Relaxed point defects in TlKAlInTe4 (P4/nbm)

Each is one defect in a periodic cell, named by the atoms that it adds and removes. Nearby atoms may have rearranged, and its site needn't be the most stable one. Unless it was free, the lattice is the bulk crystal's, which may come from another functional.

Tl in place of one Te atom (Al6In6K6Te23Tl7, charge -1), loosely relaxed in r2SCAN+rVV10:
48
Lattice="0 8.5447 7.1015 8.5447 0 7.1015 8.5447 8.5447 -7.1015" pbc="T T T"
K 8.535 8.593 -3.545
Te 9.986 11.347 -1.665
Te 7.072 5.831 -1.626
Te 11.335 7.054 -1.636
Tl 3.934 4.136 -0.031
Al 8.541 4.365 0.022
Al 12.794 8.524 0.029
Tl 17.001 8.498 0.006
Tl 8.589 8.704 0
Al 8.557 12.822 -0.029
Te 14.267 7.007 1.647
Te 10.019 14.303 1.649
Te 2.797 1.395 1.654
Te 7.055 2.886 1.672
Te 10.007 5.809 1.689
Te 5.57 6.958 1.659
Te 11.372 10.02 1.7
Te 7.107 11.348 1.694
Te 15.737 11.312 1.675
K 4.295 4.213 3.612
In 8.568 4.319 3.6
In 4.196 8.525 3.552
K 8.48 8.527 3.564
In 12.861 8.509 3.563
K 4.327 12.816 3.562
K 12.886 12.78 3.565
In 8.527 12.907 3.565
In 12.818 17.042 3.563
Te 10.081 2.603 5.23
Te 2.819 6.97 5.439
Te 11.322 7.074 5.43
Te 5.706 9.974 5.446
Te 10.01 11.432 5.442
Te 5.722 1.443 5.46
Te 14.279 10.015 5.489
Te 15.565 14.307 5.538
Te 7.273 5.732 5.617
Tl 4.479 4.132 7.137
Al 4.266 8.457 7.099
Al 12.773 8.542 7.096
Tl 8.493 8.883 7.105
Tl 12.881 12.786 7.126
Al 8.931 4.04 7.187
Tl 10.001 6.32 8.434
Te 5.741 7.007 8.772
Te 11.371 10.076 8.756
In 8.758 4.607 10.548
K 8.452 8.526 10.686

Tl in place of one Te atom (Al6In6K6Te23Tl7, charge -3), relaxed in r2SCAN+rVV10:
48
Lattice="0 8.5447 7.1015 8.5447 0 7.1015 8.5447 8.5447 -7.1015" pbc="T T T"
K 8.504 8.635 -3.562
Te 7.119 5.771 -1.672
Te 11.336 7.03 -1.661
Te 9.968 11.357 -1.68
Al 8.564 12.86 -0.065
Al 4.246 8.511 0.049
Al 12.782 8.499 0.016
Tl 8.507 8.653 0.004
Tl 12.906 12.682 0.011
Tl 4.066 4.291 0.076
Te 7.081 2.764 1.625
Te 14.271 6.984 1.615
Te 5.813 7.085 1.643
Te 15.659 11.376 1.641
Te 10.026 14.371 1.599
Te 2.781 1.468 1.679
Te 9.986 5.745 1.66
Te 11.353 9.959 1.715
Te 7.146 11.386 1.671
In 4.203 8.468 3.532
In 8.651 12.885 3.543
In 12.786 17.063 3.546
K 4.265 4.283 3.561
In 8.499 4.253 3.56
In 12.836 8.421 3.573
K 8.5 8.572 3.648
K 4.329 12.748 3.637
K 12.905 12.771 3.561
Te 9.999 2.776 5.38
Te 7.009 5.762 5.363
Te 5.689 9.959 5.445
Te 10.04 11.34 5.44
Te 5.691 1.453 5.461
Te 2.772 7.007 5.468
Te 11.345 6.996 5.504
Te 14.248 9.99 5.47
Te 15.581 14.35 5.515
Tl 8.47 0.143 7.096
Al 4.228 8.509 7.105
Tl 12.843 12.745 7.144
Al 8.545 12.8 7.093
Al 8.751 4.48 7.223
Tl 8.512 8.288 7.194
Tl 10.415 6.214 8.68
Te 11.377 10.082 8.748
Te 5.69 7.016 8.766
In 8.77 4.657 10.445
K 8.547 8.561 10.683

Tl in place of one Te atom (Al6In6K6Te23Tl7, charge +2, atomic moments summing to 0.6 μB), relaxed in r2SCAN+rVV10:
48
Lattice="0 8.5447 7.1015 8.5447 0 7.1015 8.5447 8.5447 -7.1015" pbc="T T T"
K 4.272 4.295 -3.517
K 8.597 8.605 -3.493
Te 10.031 11.404 -1.664
Te 7.143 5.869 -1.616
Te 11.423 7.12 -1.597
Tl 4.667 4.254 -0.008
Al 8.647 4.405 0.015
Tl 8.556 8.695 0.032
Al 8.558 12.858 -0.001
Al 4.266 8.564 0.067
Tl 12.603 12.792 0.101
Tl 8.533 16.896 0.079
Al 12.804 8.54 0.157
Te 2.833 1.504 1.654
Te 7.176 2.893 1.671
Te 10.086 5.89 1.677
Te 5.682 7.013 1.702
Te 14.299 7.055 1.739
Te 7.094 11.38 1.679
Te 10.012 14.331 1.694
Te 11.337 10.037 1.753
Te 15.635 11.342 1.854
In 8.655 4.418 3.539
In 0.159 4.532 3.521
In 12.773 17.009 3.467
K 4.309 4.278 3.607
In 4.239 8.505 3.588
K 8.525 8.583 3.564
In 12.913 8.622 3.609
K 12.861 12.844 3.611
In 8.525 12.861 3.579
Te 9.916 2.714 5.44
Te 5.739 10.019 5.428
Te 5.699 1.471 5.516
Te 2.806 7.034 5.486
Te 11.372 7.125 5.469
Te 10.073 11.444 5.46
Te 15.61 14.35 5.491
Te 7.11 5.697 5.557
Te 14.302 10.062 5.558
Al 7.512 3.228 6.437
Al 4.29 8.544 7.105
Tl 8.586 8.916 7.069
Tl 12.905 12.819 7.158
Tl 9.822 5.253 7.62
Te 5.779 7.046 8.74
Te 11.309 9.996 8.832
K 8.519 8.518 10.664

Tl in place of one Te atom (Al6In6K6Te23Tl7, charge -2, atomic moments summing to 0.4 μB), loosely relaxed in r2SCAN+rVV10:
48
Lattice="0 8.5447 7.1015 8.5447 0 7.1015 8.5447 8.5447 -7.1015" pbc="T T T"
K 8.49 8.652 -3.564
Te 7.115 5.797 -1.658
Te 11.33 7.038 -1.657
Te 9.957 11.401 -1.725
Al 8.564 12.87 -0.061
Tl 4.176 4.205 0.026
Al 8.555 4.282 -0.008
Al 4.241 8.501 0.036
Al 12.782 8.496 0.027
Tl 8.553 8.691 -0.023
Tl 12.851 12.667 0.026
Te 7.089 2.788 1.632
Te 14.281 6.973 1.611
Te 15.648 11.371 1.622
Te 10.023 14.339 1.642
Te 2.78 1.452 1.684
Te 9.994 5.759 1.658
Te 5.797 7.072 1.651
Te 11.355 9.955 1.724
Te 7.131 11.371 1.653
In 4.219 8.453 3.542
In 8.585 12.871 3.541
K 4.319 4.257 3.593
In 8.534 4.275 3.566
In 12.835 8.389 3.582
K 8.509 8.551 3.576
K 4.306 12.771 3.588
K 12.911 12.756 3.569
In 12.804 17.06 3.559
Te 10.032 2.765 5.362
Te 7.067 5.765 5.41
Te 10.021 11.359 5.426
Te 5.694 1.454 5.471
Te 2.784 7.004 5.463
Te 11.322 6.976 5.522
Te 5.688 9.96 5.453
Te 14.242 9.977 5.475
Te 15.555 14.385 5.558
Tl 8.464 0.132 7.106
Tl 8.467 8.432 7.127
Al 4.222 8.494 7.121
Tl 12.852 12.752 7.132
Al 8.754 4.422 7.203
Tl 10.452 6.213 8.706
Te 5.696 7.003 8.77
Te 11.387 10.056 8.774
In 8.658 4.69 10.457
K 8.518 8.578 10.7

Tl in place of one In atom (Al6In5K6Te24Tl7, charge -2), relaxed in r2SCAN+rVV10:
48
Lattice="0 8.5447 7.1015 8.5447 0 7.1015 8.5447 8.5447 -7.1015" pbc="T T T"
K 8.52 8.679 -3.531
Te 7.123 5.808 -1.642
Te 11.385 7.041 -1.613
Te 10.164 11.105 -1.268
Tl 4.162 4.265 -0.007
Al 8.585 4.307 -0.011
Al 4.24 8.515 0.036
Tl 16.899 8.496 -0.014
Al 12.819 8.563 0.043
Al 8.582 12.793 -0.017
Tl 8.505 8.58 0.064
Te 15.526 11.32 1.434
Te 2.74 1.437 1.646
Te 7.093 2.802 1.612
Te 10.017 5.779 1.67
Te 5.671 6.993 1.689
Te 14.276 7.127 1.743
Te 11.333 10.072 1.662
Te 7.099 11.357 1.731
Te 10.002 14.347 1.658
Tl 0.387 4.04 3.465
K 4.158 4.219 3.544
In 8.543 4.273 3.52
K 12.822 4.286 3.546
K 12.949 12.783 3.547
In 12.791 17.067 3.543
In 4.198 8.493 3.557
K 8.559 8.579 3.555
In 12.735 8.638 3.617
In 8.588 12.872 3.563
Te 5.72 1.461 5.406
Te 9.988 2.787 5.393
Te 7.055 5.79 5.354
Te 2.761 6.997 5.442
Te 5.661 9.995 5.435
Te 10.086 11.409 5.439
Te 11.332 7.057 5.473
Te 15.651 14.23 5.457
Te 14.313 10.008 5.568
Al 8.511 4.304 7.045
Tl 8.541 8.558 7.049
Tl 4.31 4.229 7.081
Al 4.204 8.502 7.094
Tl 13.049 12.891 7.114
Te 10.05 5.927 8.434
Te 5.689 7.031 8.723
Te 11.312 10.001 8.776
K 8.512 8.432 10.636

In in place of one Te atom (Al6In7K6Te23Tl6, charge +1), relaxed in r2SCAN+rVV10:
48
Lattice="0 8.5447 7.1015 8.5447 0 7.1015 8.5447 8.5447 -7.1015" pbc="T T T"
K 8.581 8.671 -3.514
Te 9.992 11.431 -1.65
Te 7.144 5.881 -1.625
Te 11.427 7.144 -1.605
Tl 4.609 4.262 -0.035
Al 8.637 4.4 -0.005
Tl 8.59 8.755 0.01
Al 8.531 12.859 -0.001
Al 4.241 8.521 0.065
Tl 12.567 12.727 0.097
Tl 8.471 16.898 0.074
Al 12.801 8.544 0.171
Te 7.149 2.89 1.632
Te 2.834 1.516 1.656
Te 10.077 5.879 1.66
Te 5.67 6.988 1.701
Te 7.083 11.37 1.704
Te 10.001 14.336 1.702
Te 14.29 7.052 1.757
Te 11.352 10.033 1.794
Te 15.841 11.501 1.878
In 8.64 4.397 3.511
In 0.454 4.965 3.532
K 8.512 8.556 3.547
K 4.284 4.277 3.613
K 12.795 4.267 3.562
In 4.196 8.458 3.584
K 12.949 12.833 3.594
In 8.523 12.865 3.578
In 12.877 8.557 3.65
Te 9.907 2.642 5.333
Te 5.712 9.99 5.401
Te 10.074 11.441 5.449
Te 5.705 1.493 5.544
Te 7.116 5.679 5.526
Te 2.796 7.017 5.518
Te 11.336 7.047 5.499
Te 14.273 10.034 5.575
Te 15.562 14.364 5.569
Al 7.566 3.239 6.462
Al 4.282 8.546 7.121
Tl 8.556 8.868 7.055
Tl 12.929 12.816 7.154
In 9.851 5.045 7.659
Te 5.769 7.05 8.746
Te 11.28 9.952 8.822
In 4.26 8.509 10.582
K 8.465 8.517 10.642

In in place of one Te atom (Al6In7K6Te23Tl6, charge +3), loosely relaxed in r2SCAN+rVV10:
48
Lattice="0 8.5447 7.1015 8.5447 0 7.1015 8.5447 8.5447 -7.1015" pbc="T T T"
K 4.3 4.319 -3.514
K 8.604 8.528 -3.478
Te 10.09 11.394 -1.682
Te 7.128 5.857 -1.616
Te 11.435 7.105 -1.597
Tl 4.657 4.291 0.027
Al 8.639 4.411 0.026
Tl 8.53 8.644 0.044
Al 8.587 12.863 0.002
Al 12.814 8.537 0.141
Al 4.276 8.587 0.099
Tl 12.641 12.902 0.103
Tl 8.642 16.919 0.076
Te 7.102 11.383 1.637
Te 2.832 1.501 1.659
Te 7.179 2.912 1.707
Te 10.098 5.908 1.672
Te 5.713 7.051 1.714
Te 14.303 7.054 1.723
Te 11.314 10.03 1.718
Te 10.014 14.331 1.695
Te 15.509 11.213 1.766
In 8.672 4.45 3.537
In 12.752 16.976 3.452
K 4.305 4.314 3.583
In 4.287 8.56 3.604
K 8.54 8.618 3.578
In 12.874 8.603 3.583
In 16.938 12.641 3.631
In 8.505 12.846 3.576
K 12.786 12.842 3.619
Te 15.672 14.345 5.406
Te 5.696 1.465 5.477
Te 9.958 2.813 5.522
Te 2.84 7.06 5.48
Te 11.343 7.135 5.543
Te 14.286 10.045 5.515
Te 5.764 10.057 5.467
Te 10.065 11.453 5.465
Te 7.174 5.737 5.611
Al 7.492 3.228 6.376
Al 4.316 8.559 7.114
Tl 8.619 8.957 7.099
Tl 12.883 12.806 7.15
In 9.77 5.288 7.532
Te 5.796 7.04 8.742
Te 11.342 10.047 8.853
K 8.568 8.547 10.656

In in place of one Te atom (Al6In7K6Te23Tl6, charge -1), loosely relaxed in r2SCAN+rVV10:
48
Lattice="0 8.5447 7.1015 8.5447 0 7.1015 8.5447 8.5447 -7.1015" pbc="T T T"
K 8.525 8.611 -3.549
Te 9.993 11.341 -1.653
Te 7.07 5.825 -1.627
Te 11.335 7.063 -1.637
Tl 4.038 4.126 -0.03
Al 8.546 4.346 0.006
Al 12.793 8.533 0.03
Tl 16.999 8.515 0.003
Tl 8.569 8.702 0.004
Al 8.56 12.823 -0.025
Te 7.063 2.85 1.644
Te 2.806 1.413 1.661
Te 9.995 5.804 1.679
Te 5.582 6.97 1.67
Te 14.264 7.019 1.651
Te 11.374 10.026 1.699
Te 7.103 11.353 1.693
Te 15.75 11.356 1.677
Te 10.021 14.307 1.652
In 0.269 4.613 3.465
In 4.181 8.54 3.55
K 4.295 4.227 3.613
In 8.533 4.319 3.573
K 8.478 8.548 3.562
In 12.832 8.5 3.568
K 4.319 12.828 3.553
K 12.883 12.789 3.564
In 8.537 12.904 3.563
In 12.824 17.047 3.563
Te 10.075 2.646 5.231
Te 5.709 9.985 5.437
Te 10.027 11.435 5.428
Te 5.718 1.457 5.463
Te 2.826 6.99 5.457
Te 11.302 7.07 5.462
Te 14.263 10.014 5.48
Te 15.594 14.311 5.517
Te 7.196 5.742 5.557
Tl 4.475 4.146 7.14
Al 8.865 4.083 7.119
Al 4.28 8.479 7.102
Al 12.769 8.54 7.106
Tl 8.561 8.782 7.112
Tl 12.881 12.791 7.111
In 9.936 6.254 8.406
Te 11.375 10.092 8.743
Te 5.751 7.018 8.769
K 8.47 8.544 10.682

In in place of one Te atom (Al6In7K6Te23Tl6, charge -3), relaxed in r2SCAN+rVV10:
48
Lattice="0 8.5447 7.1015 8.5447 0 7.1015 8.5447 8.5447 -7.1015" pbc="T T T"
K 8.487 8.64 -3.568
Te 7.11 5.78 -1.666
Te 11.335 7.028 -1.668
Te 9.971 11.349 -1.662
Al 8.557 12.857 -0.061
Al 12.777 8.492 0.014
Tl 8.516 8.655 0.006
Tl 12.881 12.686 0.006
Tl 4.006 4.32 0.1
Al 4.232 8.489 0.059
Te 7.064 2.75 1.601
Te 14.28 6.972 1.594
Te 5.808 7.071 1.647
Te 15.652 11.382 1.638
Te 10.022 14.347 1.62
Te 2.774 1.459 1.672
Te 9.981 5.73 1.66
Te 11.353 9.946 1.719
Te 7.135 11.38 1.673
In 8.473 4.234 3.538
In 4.205 8.454 3.519
In 8.613 12.887 3.543
In 12.786 17.057 3.538
K 4.243 4.269 3.553
In 12.833 8.383 3.571
K 12.914 12.763 3.566
K 8.492 8.562 3.665
K 4.322 12.758 3.652
Te 6.985 5.74 5.345
Te 9.974 2.774 5.37
Te 2.761 7.015 5.437
Te 5.665 9.969 5.425
Te 10.029 11.354 5.416
Te 5.681 1.452 5.458
Te 11.333 6.981 5.524
Te 14.231 9.968 5.473
Te 15.595 14.345 5.494
Tl 8.462 0.161 7.084
Al 4.218 8.509 7.086
Tl 12.827 12.726 7.15
Al 8.536 12.795 7.086
Al 8.699 4.473 7.198
Tl 8.541 8.222 7.199
In 10.33 6.14 8.614
Te 5.684 7.024 8.749
Te 11.371 10.068 8.753
In 8.807 4.649 10.447
K 8.551 8.56 10.664

In in place of one Te atom (Al6In7K6Te23Tl6, charge +2, atomic moments summing to 0.6 μB), relaxed in r2SCAN+rVV10:
48
Lattice="0 8.5447 7.1015 8.5447 0 7.1015 8.5447 8.5447 -7.1015" pbc="T T T"
K 4.292 4.296 -3.517
K 8.601 8.592 -3.499
Te 10.015 11.424 -1.73
Te 7.145 5.864 -1.612
Te 11.423 7.111 -1.594
Tl 4.648 4.268 0.017
Al 8.644 4.406 0.031
Tl 8.571 8.707 0.015
Al 8.558 12.855 -0.042
Al 12.809 8.537 0.15
Al 4.271 8.562 0.093
Tl 12.572 12.761 0.094
Tl 8.516 16.872 0.072
Te 2.828 1.488 1.656
Te 7.18 2.904 1.708
Te 10.09 5.89 1.693
Te 5.708 7.025 1.719
Te 14.301 7.041 1.727
Te 7.101 11.379 1.656
Te 10.005 14.322 1.679
Te 11.332 10.022 1.751
Te 15.595 11.302 1.877
In 12.765 16.995 3.464
K 4.291 4.293 3.596
In 8.668 4.427 3.57
In 4.251 8.513 3.598
K 8.528 8.598 3.568
In 12.905 8.592 3.607
K 12.849 12.84 3.606
In 8.518 12.857 3.572
Te 5.742 10.026 5.443
Te 15.63 14.342 5.439
Te 5.696 1.47 5.502
Te 9.931 2.766 5.525
Te 2.815 7.032 5.483
Te 11.357 7.106 5.517
Te 10.067 11.449 5.465
Te 7.157 5.705 5.629
Te 14.285 10.043 5.558
Al 7.487 3.205 6.482
Al 4.293 8.537 7.109
Tl 8.59 8.936 7.089
Tl 12.923 12.826 7.145
In 9.783 5.289 7.536
Te 5.777 7.035 8.742
Te 11.321 10.013 8.846
In 8.728 4.573 10.49
K 8.545 8.53 10.67

In in place of one Te atom (Al6In7K6Te23Tl6, charge -2, atomic moments summing to 0.4 μB), loosely relaxed in r2SCAN+rVV10:
48
Lattice="0 8.5447 7.1015 8.5447 0 7.1015 8.5447 8.5447 -7.1015" pbc="T T T"
K 8.495 8.635 -3.567
Te 7.116 5.795 -1.669
Te 11.332 7.032 -1.664
Te 9.953 11.383 -1.702
Al 8.549 12.856 -0.052
Al 4.258 8.493 0.045
Al 12.777 8.493 0.019
Tl 8.542 8.684 -0.022
Tl 12.837 12.662 0.019
Tl 4.181 4.299 0.074
Te 7.076 2.765 1.605
Te 14.264 6.98 1.623
Te 5.825 7.073 1.641
Te 10.009 14.329 1.642
Te 2.785 1.464 1.676
Te 9.996 5.744 1.659
Te 11.342 9.956 1.71
Te 7.116 11.362 1.661
Te 15.65 11.391 1.662
In 8.504 4.253 3.539
In 4.23 8.426 3.53
In 8.583 12.859 3.544
K 4.264 4.262 3.578
In 12.817 8.412 3.574
K 8.519 8.56 3.594
K 4.29 12.768 3.607
K 12.885 12.764 3.565
In 12.791 17.061 3.55
Te 6.984 5.75 5.339
Te 9.978 2.796 5.392
Te 5.681 9.973 5.43
Te 10.02 11.349 5.43
Te 5.689 1.453 5.465
Te 2.773 7.017 5.462
Te 11.341 6.986 5.525
Te 14.235 9.984 5.464
Te 15.563 14.366 5.538
Tl 8.45 0.154 7.104
Tl 8.518 8.278 7.144
Al 4.225 8.515 7.1
Tl 12.845 12.735 7.133
Al 8.547 12.819 7.087
Al 8.61 4.457 7.156
In 10.371 5.981 8.589
Te 5.681 7.013 8.757
Te 11.362 10.008 8.77
In 8.698 4.685 10.499
K 8.543 8.549 10.674

In in place of one K atom (Al6In7K5Te24Tl6, charge +2), relaxed in r2SCAN+rVV10:
48
Lattice="0 8.5447 7.1015 8.5447 0 7.1015 8.5447 8.5447 -7.1015" pbc="T T T"
In 9.352 7.858 -3.477
Te 7.319 6.03 -1.831
Te 11.517 6.993 -1.651
Te 9.94 11.308 -1.692
Al 8.436 12.814 -0.062
Tl 4.103 4.344 0.015
Al 8.631 4.407 -0.031
Tl 16.959 8.647 0.038
Tl 8.42 8.716 -0.025
Al 12.843 8.645 0.053
Te 7.077 2.93 1.559
Te 5.708 7.054 1.645
Te 14.307 7.091 1.628
Te 15.648 11.354 1.603
Te 10.02 14.256 1.627
Te 10.05 5.837 1.654
Te 11.33 10.025 1.696
Te 7.029 11.339 1.651
Te 2.585 1.25 1.85
K 4.266 4.274 3.531
In 8.551 4.332 3.516
K 8.508 8.548 3.547
In 8.575 12.7 3.514
K 12.895 12.729 3.546
K 12.806 4.284 3.558
In 4.25 8.52 3.559
In 12.844 8.522 3.564
Te 5.76 1.535 5.449
Te 9.997 2.842 5.423
Te 7.075 5.821 5.404
Te 2.742 6.997 5.399
Te 11.347 7.045 5.435
Te 10.03 11.361 5.442
Te 15.613 14.348 5.404
Te 5.568 10.04 5.536
Te 14.26 10.007 5.481
Tl 4.372 4.237 7.078
Al 8.537 4.342 7.056
Al 4.124 8.434 7.107
Al 12.761 8.532 7.122
Tl 8.436 8.645 7.078
Tl 12.774 12.638 7.143
Te 9.99 5.801 8.744
Te 5.724 6.997 8.687
Te 11.292 9.996 8.785
In 8.527 4.293 10.61
In 4.484 8.498 10.657
K 8.563 8.601 10.652

In in place of one Tl atom (Al6In7K6Te24Tl5, charge +2), relaxed in r2SCAN+rVV10:
48
Lattice="0 8.5447 7.1015 8.5447 0 7.1015 8.5447 8.5447 -7.1015" pbc="T T T"
K 8.585 8.697 -3.454
Te 11.262 7.038 -1.702
Te 7.026 5.902 -1.644
Te 10.141 11.391 -1.644
Al 8.547 4.371 -0.061
Al 8.509 12.75 -0.079
Tl 4.339 4.169 0.02
Al 4.273 8.51 0.027
Al 12.501 8.533 0.04
Tl 8.423 8.564 0.045
Te 9.666 14.697 1.388
Te 7.174 2.813 1.607
Te 9.999 5.815 1.639
Te 5.756 7.027 1.645
Te 15.778 11.259 1.649
Te 7.067 11.402 1.65
Te 2.931 1.46 1.745
Te 13.872 6.969 1.744
Te 11.225 10.149 1.677
In 0.241 4.23 3.45
In 8.643 4.231 3.545
K 4.401 4.301 3.526
K 12.83 12.827 3.5
In 8.41 13.064 3.476
In 4.337 8.525 3.568
K 8.505 8.582 3.572
In 12.665 8.78 3.648
K 4.223 12.698 3.62
In 12.88 16.958 3.56
Te 9.972 11.525 5.266
Te 15.574 14.159 5.311
Te 10.049 2.7 5.444
Te 7.183 5.739 5.445
Te 11.361 7.085 5.427
Te 2.893 7.037 5.454
Te 5.789 10.02 5.465
Te 14.283 10.074 5.49
Te 5.856 1.237 5.661
Al 8.668 4.243 7.066
Tl 4.597 4.295 7.06
Al 4.319 8.535 7.114
Tl 8.581 8.617 7.086
Tl 12.641 12.643 7.104
In 16.022 16.322 7.197
Te 10.101 5.791 8.698
Te 5.796 6.998 8.747
Te 11.348 9.976 8.776
K 8.657 8.517 10.679
